Relaxed surfaces of MnCaO2 (R-3m)

Miller indices refer to the conventional cell with roughly a = 3.3 Å, c = 16.0 Å. A slab's termination, or an adsorbate's site, needn't be the most stable one. Unless it was free, the lattice is the bulk crystal's, which may come from another functional.

A (10-14) slab (12 Ca, 12 Mn and 24 O atoms), relaxed in r2SCAN+U:
48
Lattice="6.552 0 0 3.276 6.4992 0 0 0 26.6307" pbc="T T F"
Ca 1.639 1.6 7.484
Ca 4.915 1.6 7.484
O 3.275 6.382 7.546
O 6.551 6.382 7.546
O 3.272 3.282 7.61
O 6.547 3.282 7.61
Mn 4.895 4.815 7.667
Mn 8.171 4.815 7.667
O 1.642 1.623 9.842
O 4.918 1.623 9.842
Mn 3.298 3.168 9.839
Mn 6.574 3.168 9.839
O 4.917 4.76 9.837
O 8.193 4.76 9.837
Ca 3.274 6.456 9.85
Ca 6.55 6.456 9.85
O 3.274 3.091 12.122
O 6.55 3.091 12.122
Mn 1.621 1.533 12.167
Mn 4.897 1.533 12.167
Ca 4.915 4.78 12.157
Ca 8.191 4.78 12.157
O 3.273 6.467 12.204
O 6.549 6.467 12.204
O 1.641 1.439 14.427
O 4.917 1.439 14.427
Ca 3.275 3.126 14.474
Ca 6.551 3.126 14.474
O 4.916 4.815 14.509
O 8.192 4.815 14.509
Mn 3.293 6.373 14.464
Mn 6.569 6.373 14.464
Ca 1.64 1.45 16.781
Ca 4.916 1.45 16.781
O 3.273 3.146 16.794
O 6.549 3.146 16.794
Mn 4.892 4.738 16.792
Mn 8.168 4.738 16.792
O 3.272 6.283 16.788
O 6.548 6.283 16.788
Mn 3.294 3.091 18.964
Mn 6.57 3.091 18.964
O 4.918 4.624 19.021
O 8.194 4.624 19.021
O 1.639 1.524 19.085
O 4.914 1.524 19.085
Ca 3.275 6.306 19.147
Ca 6.551 6.306 19.147
